Relaxed structures: P63/mmc WSe2(0001) on P42/mnm TiO2(110)

4 cells of WSe2(0001) on 2 of TiO2(110), with [1-100] along [001]; the film is strained by +3.5% and −1.7% in the plane and −0.1% along its normal. The learned potential PET-MAD placed the film on the substrate, for up to three pairs of terminations. DFT then relaxed up to 6 Å on each side of the interface, with the rest of the substrate held and the rest of the film rigid, and the same atoms of each slab alone.

The interface (48 O, 32 Se, 24 Ti and 16 W atoms), relaxed in r2SCAN+rVV10:
120
Lattice="5.9148 0 0 0 6.4877 0 0 0 57.6" pbc="T T F"
O 0.01 6.484 6.601
O 2.968 6.484 6.601
Ti 1.497 0.003 7.663
Ti 4.454 0.003 7.663
O 1.484 2.026 7.729
O 4.441 2.026 7.729
O 1.485 4.46 7.735
O 4.442 4.46 7.735
Ti 0.004 3.245 8.057
Ti 2.961 3.245 8.057
O 0 0.003 9.14
O 2.958 0.003 9.14
O 0 3.242 9.854
O 2.957 3.242 9.854
Ti 0.012 6.487 10.992
Ti 2.969 6.487 10.992
O 1.478 1.298 11.101
O 4.436 1.298 11.101
O 1.478 5.187 11.1
O 4.435 5.187 11.1
Ti 1.478 3.243 11.212
Ti 4.436 3.243 11.212
O 0 3.244 12.388
O 2.957 3.244 12.388
O 0 0 13.092
O 2.957 0 13.092
Ti 1.479 0 14.362
Ti 4.436 0 14.362
O 1.479 1.974 14.362
O 4.436 1.974 14.362
Ti 0 3.244 14.362
Ti 2.957 3.244 14.362
O 1.479 4.514 14.362
O 4.436 4.514 14.362
O 0 0 15.632
O 2.957 0 15.632
O 0 3.244 16.336
O 2.957 3.244 16.336
Ti 0 0 17.606
Ti 2.957 0 17.606
O 1.479 1.27 17.606
O 4.436 1.27 17.606
Ti 1.479 3.244 17.606
Ti 4.436 3.244 17.606
O 1.479 5.218 17.606
O 4.436 5.218 17.606
O 0 3.244 18.876
O 2.957 3.244 18.876
O 0 0 19.58
O 2.957 0 19.58
Ti 1.479 0.067 20.764
Ti 4.437 0.067 20.765
O 1.479 1.949 20.846
O 4.436 1.949 20.846
Ti 0.003 3.299 20.944
Ti 2.96 3.298 20.945
O 1.479 4.542 20.854
O 4.436 4.542 20.854
O 0 0.003 22.125
O 2.958 0.002 22.125
O 0.001 3.24 22.801
O 2.959 3.241 22.801
Ti 0 6.481 23.929
Ti 2.958 6.48 23.93
O 1.48 1.215 24.228
O 4.437 1.209 24.249
O 1.48 5.266 24.244
O 4.437 5.259 24.223
Ti 1.481 3.232 24.262
Ti 4.438 3.239 24.26
O 0.003 3.241 25.331
O 2.96 3.237 25.331
Se 1.511 0.919 27.972
Se 4.474 2.53 27.991
Se 1.517 4.166 27.987
Se 4.47 5.777 27.969
W 3.471 0.913 29.632
W 0.509 2.543 29.632
W 3.47 4.156 29.631
W 0.51 5.782 29.632
Se 1.512 0.917 31.281
Se 4.471 2.535 31.288
Se 1.516 4.162 31.286
Se 4.471 5.779 31.283
Se 3.429 0.917 34.522
Se 0.472 2.539 34.522
Se 3.429 4.161 34.522
Se 0.472 5.783 34.522
W 1.472 0.918 36.177
W 4.43 2.54 36.177
W 1.472 4.162 36.177
W 4.43 5.784 36.177
Se 3.429 0.918 37.833
Se 0.472 2.54 37.833
Se 3.429 4.162 37.833
Se 0.472 5.784 37.833
Se 1.475 0.918 41.062
Se 4.432 2.54 41.062
Se 1.475 4.162 41.062
Se 4.432 5.783 41.062
W 3.432 0.917 42.718
W 0.474 2.539 42.718
W 3.432 4.161 42.718
W 0.474 5.783 42.718
Se 1.474 0.917 44.374
Se 4.432 2.539 44.374
Se 1.474 4.161 44.374
Se 4.432 5.783 44.374
Se 3.397 0.907 47.702
Se 0.44 2.529 47.702
Se 3.397 4.151 47.702
Se 0.44 5.773 47.702
W 1.442 0.909 49.352
W 4.4 2.531 49.352
W 1.442 4.153 49.352
W 4.4 5.775 49.352
Se 3.401 0.909 51.005
Se 0.443 2.531 51.005
Se 3.401 4.153 51.005
Se 0.443 5.775 51.005

The strained slab of P63/mmc WSe2(0001) alone (32 Se and 16 W atoms), relaxed in r2SCAN+rVV10:
48
Lattice="5.9148 0 0 0 6.4877 0 0 0 38.4" pbc="T T F"
Se 1.502 0.937 7.643
Se 4.46 2.559 7.643
Se 1.503 4.181 7.643
Se 4.46 5.803 7.643
W 3.458 0.937 9.297
W 0.5 2.559 9.297
W 3.458 4.181 9.297
W 0.5 5.803 9.297
Se 1.503 0.937 10.948
Se 4.461 2.559 10.949
Se 1.503 4.181 10.948
Se 4.461 5.803 10.949
Se 3.371 0.935 14.273
Se 0.413 2.557 14.273
Se 3.371 4.179 14.273
Se 0.413 5.801 14.273
W 1.414 0.936 15.929
W 4.372 2.558 15.929
W 1.414 4.18 15.929
W 4.372 5.801 15.929
Se 3.371 0.936 17.585
Se 0.414 2.558 17.585
Se 3.371 4.18 17.585
Se 0.414 5.802 17.585
Se 1.417 0.936 20.814
Se 4.374 2.557 20.814
Se 1.417 4.179 20.814
Se 4.374 5.801 20.814
W 3.373 0.935 22.469
W 0.416 2.557 22.469
W 3.373 4.179 22.469
W 0.416 5.801 22.469
Se 1.416 0.935 24.125
Se 4.374 2.557 24.125
Se 1.416 4.179 24.125
Se 4.374 5.801 24.125
Se 3.339 0.925 27.454
Se 0.381 2.547 27.454
Se 3.339 4.169 27.454
Se 0.381 5.791 27.454
W 1.384 0.927 29.104
W 4.342 2.548 29.104
W 1.384 4.17 29.104
W 4.342 5.792 29.104
Se 3.343 0.927 30.757
Se 0.385 2.549 30.757
Se 3.343 4.171 30.757
Se 0.385 5.793 30.757
